Relaxed surfaces of Mg2GaSbN4 (Pmn21)

Miller indices refer to the conventional cell with roughly a = 6.5 Å, b = 5.9 Å, c = 5.3 Å. A slab's termination, or an adsorbate's site, needn't be the most stable one. Unless it was free, the lattice is the bulk crystal's, which may come from another functional.

A (010) slab (4 Ga, 8 Mg, 16 N and 4 Sb atoms), relaxed in r2SCAN:
32
Lattice="5.3396 0 0 0 6.55 0 0 0 24.1157" pbc="T T F"
N 3.27 1.659 7.226
N 3.27 4.891 7.226
Mg 5.273 1.645 7.36
Mg 5.273 4.905 7.36
Sb 2.691 0 8.142
Ga 2.687 3.275 8.125
N 0.683 0 8.234
N 0.724 3.275 8.218
N 3.38 0 10.034
N 3.34 3.275 10.012
Ga 5.32 0 10.093
Sb 5.324 3.275 10.084
N 0.596 1.621 11.031
N 0.596 4.929 11.031
Mg 2.696 1.63 11.068
Mg 2.696 4.92 11.068
Mg 0.026 1.645 13.047
Mg 0.026 4.905 13.047
N 3.266 1.654 13.084
N 3.266 4.896 13.084
Sb 2.654 0 14.031
Ga 2.651 3.275 14.022
N 0.67 0 14.103
N 0.71 3.275 14.082
N 3.394 0 15.897
N 3.353 3.275 15.882
Ga 0.017 0 15.991
Sb 0.021 3.275 15.974
Mg 2.603 1.63 16.755
Mg 2.603 4.92 16.755
N 0.6 1.616 16.89
N 0.6 4.934 16.89

A (001) slab (4 Ga, 8 Mg, 16 N and 4 Sb atoms), relaxed in r2SCAN with the first 8 atoms held:
32
Lattice="5.8715 0 0 0 6.55 0 0 0 25.0787" pbc="T T F"
Ga 0.953 0 11.905
Mg 3.909 1.639 11.932
Sb 0.927 3.275 11.903
Mg 3.909 4.911 11.932
N 1.904 1.626 12.5
N 1.904 4.924 12.5
N 4.991 0 12.579
N 4.953 3.275 12.625
N 0.205 3.251 5.657
N 5.483 3.26 6.577
Sb 4.981 0 8.882
Mg 1.977 1.611 9.599
Ga 4.858 3.274 9.58
Mg 1.977 4.936 9.603
N 3.976 1.629 9.736
N 3.977 4.921 9.737
N 0.869 3.273 9.82
N 0.873 6.549 9.88
Mg 1.953 1.648 14.598
Ga 4.949 3.294 14.599
Mg 1.975 4.84 14.645
Sb 4.945 0.022 14.725
N 3.92 1.731 15.047
N 3.954 4.858 15.061
N 1.018 6.524 15.148
N 0.875 3.233 15.192
Mg 3.961 1.726 17.139
Ga 0.826 6.225 17.093
N 4.931 0.055 17.239
Mg 3.831 4.991 17.193
Sb 0.961 3.109 17.299
N 1.92 4.868 17.694

A (110) slab (6 Ga, 12 Mg, 24 N and 6 Sb atoms), relaxed in r2SCAN:
48
Lattice="5.3396 0 0 0 8.7964 0 0 0 26.669" pbc="T T F"
N 0.747 1.822 7.16
Ga 2.556 1.656 7.486
Mg 5.286 0.04 7.6
N 3.271 8.712 7.583
N 0.623 4.961 8.254
Mg 2.615 4.972 8.332
N 3.37 3.078 8.428
Sb 0.048 3.132 8.489
Sb 2.658 8.133 9.396
N 0.665 8.189 9.395
Mg 0.023 6.241 9.688
N 3.271 6.275 9.765
N 0.578 2.464 10.354
Mg 2.692 2.538 10.417
N 3.374 0.616 10.739
Ga 5.331 0.648 10.76
N 0.716 5.75 11.578
Ga 2.659 5.713 11.563
Mg 0.029 3.821 11.842
N 3.26 3.87 11.899
N 0.587 0.063 12.553
Mg 2.688 0.095 12.614
N 3.337 6.949 12.91
Sb 5.331 6.984 12.94
Sb 2.661 3.293 13.729
N 0.667 3.328 13.759
Mg 0.018 1.385 14.055
N 3.257 1.418 14.116
N 0.59 6.407 14.77
Mg 2.698 6.456 14.827
N 3.385 4.527 15.091
Ga 5.329 4.564 15.106
Ga 2.661 0.833 15.909
N 0.704 0.864 15.93
Mg 0.022 7.739 16.252
N 3.248 7.813 16.315
N 0.601 4.002 16.904
Mg 2.692 4.036 16.981
N 3.335 2.088 17.274
Sb 5.328 2.144 17.273
Sb 2.718 7.145 18.18
N 0.7 7.199 18.241
Mg 5.285 5.305 18.337
N 3.293 5.316 18.415
Mg 2.616 1.44 19.069
N 0.602 1.565 19.086
Ga 5.226 8.621 19.183
N 3.417 8.455 19.509

A (120) slab (8 Ga, 16 Mg, 32 N and 8 Sb atoms), relaxed in r2SCAN:
64
Lattice="5.3396 0 0 0 14.3556 0 0 0 25.9394" pbc="T T F"
N 3.277 0.71 7.233
Mg 5.28 0.851 7.299
N 0.758 2.662 7.422
Ga 2.563 2.385 7.692
N 3.271 12.022 8.568
Mg 5.274 12.113 8.68
Sb 2.677 13.893 8.74
N 0.671 13.982 8.76
N 3.374 3.461 9.016
Sb 0.051 3.496 9.087
N 0.627 5.308 9.414
Mg 2.621 5.304 9.486
N 3.268 9.086 9.885
Mg 5.281 9.109 10.005
Ga 2.683 10.928 10.063
N 0.719 10.972 10.134
N 3.367 0.384 10.43
Ga 5.322 0.417 10.475
N 0.581 2.263 10.643
Mg 2.696 2.313 10.725
Mg 0.023 6.081 11.175
N 3.272 6.113 11.239
Sb 2.673 8.017 11.443
N 0.679 8.015 11.517
N 3.335 11.72 11.777
Sb 5.324 11.747 11.84
N 0.586 13.655 12.005
Mg 2.696 13.668 12.068
Mg 0.035 3.102 12.482
N 3.265 3.135 12.548
Ga 2.657 5.015 12.749
N 0.717 5.02 12.796
N 3.386 8.749 13.144
Ga 5.327 8.753 13.19
N 0.595 10.634 13.391
Mg 2.705 10.666 13.457
Mg 0.026 0.101 13.872
N 3.256 0.114 13.934
Sb 2.654 2.021 14.1
N 0.665 2.049 14.162
N 3.349 5.753 14.422
Sb 0.003 5.752 14.496
N 0.602 7.655 14.7
Mg 2.693 7.688 14.765
Mg 0.026 11.455 15.214
N 3.251 11.506 15.296
N 0.697 13.384 15.509
Ga 2.652 13.352 15.465
N 3.389 2.797 15.805
Ga 0.013 2.84 15.877
Mg 2.611 4.659 15.934
N 0.598 4.683 16.055
N 3.297 8.461 16.526
Mg 5.291 8.465 16.453
N 0.704 10.307 16.923
Sb 2.721 10.273 16.853
N 3.341 14.142 17.179
Sb 0.008 14.231 17.199
Mg 2.604 1.656 17.26
N 0.601 1.746 17.371
Ga 5.233 11.383 18.247
N 3.428 11.106 18.517
Mg 2.61 12.917 18.64
N 0.607 13.059 18.706
